Relaxed structures from a DFT study of an N dangling bond (backed by two Si) near the interface of Si2N2O on Si(001)

They can include metastable forms and reference structures, such as a clean host or a free molecule. Learned potentials proposed many of the starting structures, and made any amorphous part.

A reaction's end (H7N50O25Si161, net moment 1 μB), relaxed in r2SCAN:
243
Lattice="11.5491 0 0 0 11.5491 0 -0.0578 0.2343 28.0609" pbc="T T T"
O 7.352 7.477 0.104
N 11.326 0.227 0.17
N 3.506 3.309 0.354
Si 9.489 3.91 0.705
Si 6.538 11.489 0.651
Si 1.383 0.326 0.878
Si 5.098 3.685 0.913
Si 5.889 7.628 0.854
Si 1.364 7.747 0.906
Si 9.699 0.094 0.969
Si 10.476 7.8 0.996
Si 2.082 4.006 1.121
Si 1.899 9.796 2.036
Si 5.821 1.806 2.12
Si 9.623 5.861 2.083
Si 5.961 9.645 2.094
Si 9.53 2.062 2.247
Si 5.59 5.704 2.185
Si 9.759 9.671 2.251
Si 1.683 2.078 2.409
Si 1.925 5.96 2.365
Si 7.645 5.808 3.445
Si 3.9 9.754 3.372
Si 3.814 1.909 3.486
Si 7.633 1.987 3.593
Si 11.475 5.767 3.597
Si 7.784 9.618 3.562
Si 0.096 9.743 3.613
Si 11.367 2.033 3.735
Si 3.831 5.92 3.686
Si 3.835 3.876 4.875
Si 7.675 3.936 4.903
Si 7.686 7.701 4.91
Si 11.537 7.759 4.916
Si 3.867 7.891 4.912
Si 3.834 11.587 4.888
Si 7.703 11.576 4.914
Si 11.517 0.07 5.014
Si 11.48 3.94 5.05
Si 1.931 0.069 6.297
Si 5.761 0.059 6.258
Si 1.931 3.89 6.274
Si 5.747 3.931 6.253
Si 9.546 3.93 6.339
Si 9.607 7.748 6.295
Si 1.927 7.783 6.271
Si 5.771 7.801 6.295
Si 9.583 11.593 6.335
Si 5.764 2.005 7.615
Si 1.941 5.826 7.614
Si 5.739 5.841 7.637
Si 1.925 1.992 7.657
Si 9.584 1.991 7.671
Si 9.591 5.84 7.69
Si 1.904 9.695 7.657
Si 5.767 9.72 7.664
Si 9.582 9.674 7.685
Si -0.016 2 9
Si 3.851 2.022 8.999
Si 7.66 2.006 9.019
Si 0.013 5.8 8.984
Si 3.827 5.816 9.015
Si 7.654 5.831 9.028
Si -0.015 9.691 9.021
Si 3.834 9.715 9.02
Si 7.663 9.72 9.055
Si 0.008 7.724 10.322
Si 3.83 7.755 10.333
Si -0.013 0.093 10.366
Si 3.84 0.123 10.369
Si 7.664 0.116 10.411
Si -0.002 3.9 10.4
Si 3.821 3.905 10.419
Si 7.665 3.903 10.417
Si 7.651 7.765 10.359
Si 9.619 7.729 11.64
Si 9.619 0.107 11.732
Si 1.917 0.167 11.726
Si 5.727 7.724 11.711
Si 1.921 7.761 11.694
Si 5.732 0.129 11.777
Si 1.897 3.902 11.817
Si 5.737 3.884 11.797
Si 9.617 3.895 11.767
Si 1.909 9.744 12.953
Si 5.7 9.677 12.99
Si 9.629 9.656 12.951
Si 5.753 5.818 13.121
Si 1.926 5.875 13.115
Si 9.579 5.861 13.062
Si 9.659 1.985 13.181
Si 1.893 2.001 13.263
Si 5.723 2.011 13.259
Si 7.674 9.541 14.214
Si 3.774 9.702 14.344
Si 0.007 9.832 14.286
Si 11.499 5.997 14.394
Si 7.738 1.941 14.534
Si 3.853 5.81 14.514
Si 7.683 5.778 14.477
Si -0.028 2.046 14.697
Si 3.791 1.993 14.715
Si 7.659 11.369 15.595
Si 7.598 7.75 15.743
Si 3.778 7.811 15.727
Si -0.022 8.003 15.671
Si 7.823 3.891 15.91
Si 0.005 4.197 15.854
Si 3.8 11.446 15.913
Si 11.441 11.502 15.944
Si 3.809 4.014 16.088
Si 9.559 8.227 16.917
Si 5.847 10.699 16.905
Si 1.853 7.877 17.095
Si 5.649 8.182 17.078
Si 5.896 3.682 17.236
Si 9.366 11.122 17.178
Si 9.741 4.424 17.328
Si 1.803 4.656 17.339
Si 1.828 11.115 17.276
O 9.288 1.016 17.994
N 1.687 6.316 18.031
N 1.897 9.454 17.986
N 9.102 9.592 18.055
N 6.089 2.205 18.256
H 10.095 3.35 18.278
O 5.315 7.27 18.436
O 1.506 3.51 18.487
Si 9.771 6.586 18.474
N 1.937 0.671 18.609
N 6.316 4.71 18.62
Si 6.156 0.507 18.735
N 8.257 7.157 19.085
Si 1.739 2.216 19.432
Si 5.504 5.984 19.443
Si 8.854 1.464 19.487
Si 6.655 3.277 19.501
Si 8.29 8.85 19.492
N 11.017 7.05 19.646
N 4.854 11.209 19.586
Si 3.321 0.346 19.73
Si 1.114 6.566 19.696
Si 1.65 9.463 19.702
N 7.503 0.486 19.868
H 7.905 6.675 19.909
O 6.804 9.391 19.906
N 3.383 2.055 19.973
N 8.255 3.028 19.956
N 4.115 5.137 20.007
O 0.066 9.656 20.028
N 2.102 7.917 20.344
O 10.137 1.171 20.429
N 2.517 10.633 20.613
Si 4.132 3.403 20.698
Si 10.837 8.405 20.733
O 5.731 3.137 20.835
N 1.336 5.315 20.78
O 6.28 6.489 20.841
Si 5.511 10.019 20.76
N 0.809 2.496 20.931
N 9.214 8.777 20.956
Si 2.998 5.475 21.245
N 4.72 8.589 21.433
Si 7.478 0.341 21.595
Si 10.849 2.068 21.585
Si 8.438 3.272 21.682
O 10.052 3.501 21.775
Si 1.335 3.906 21.79
Si 3.072 8.132 21.823
N 3.047 3.885 21.878
N 6.016 11.149 21.968
H 7.704 4.452 22.116
Si 5.902 7.463 22.127
O -0.027 8.187 22.188
Si 2.437 10.782 22.298
N 8.71 10.982 22.33
N 8.047 1.776 22.477
N 3.046 6.58 22.522
Si 8.666 9.301 22.498
O 3.629 11.72 22.724
N 7.13 8.527 22.757
O 1.07 11.426 22.823
N 2.575 9.254 22.997
N 10.752 1.427 23.204
Si 5.156 0.302 23.29
N 5.12 2.068 23.267
Si 9.14 0.717 23.4
H 6.007 2.534 23.424
N 0.799 4.264 23.435
N 5.374 6.379 23.467
H 6.65 9.042 23.505
Si 11.093 8.072 23.752
Si 0.811 1.082 23.877
N 2.187 2.124 23.94
O 7.937 6.075 23.863
N 10.523 6.495 23.937
N 9.733 9.126 23.916
Si 3.769 5.966 23.997
Si 3.878 2.584 24.274
N 3.49 4.308 24.443
Si 11.308 5.098 24.423
Si 6.518 5.969 24.618
Si 1.893 3.668 24.659
Si 2.182 9.372 24.657
Si 9.198 5.943 24.823
N 5.502 11.301 24.792
N 0.867 8.216 24.855
H 1.739 10.704 24.925
N 8.559 11.572 24.903
N 9.861 4.35 25.015
O 6.553 4.468 25.232
Si 9.213 10.033 25.285
O 0.554 0.728 25.445
N 3.206 6.791 25.411
O 6.423 7.104 25.79
O 3.379 9.319 25.797
N 4.136 2.039 25.938
N 0.663 5.528 25.874
Si 1.506 6.979 25.872
Si 5.413 0.863 25.996
O 8.107 9.191 26.137
N 6.854 1.939 26.16
O 8.908 6.68 26.244
N 9.786 1.739 26.347
N 1.638 3.231 26.331
O 10.423 10.482 26.296
Si 8.244 0.98 26.351
Si 9.752 3.432 26.444
Si 10.97 0.477 26.534
Si 6.865 3.596 26.592
Si 7.692 7.71 26.597
Si 3.538 7.954 26.652
Si 2.962 2.408 27.109
Si 0.797 4.409 27.243
N 8.363 3.886 27.368
N 1.979 7.636 27.406
O 5.415 11.691 27.493
O 5.787 4.231 27.586
H 10.019 8.167 27.645
N 10.787 3.983 27.696
O 2.406 1.006 27.786
O 4.693 8.009 27.752
N 8.142 0.276 28.006
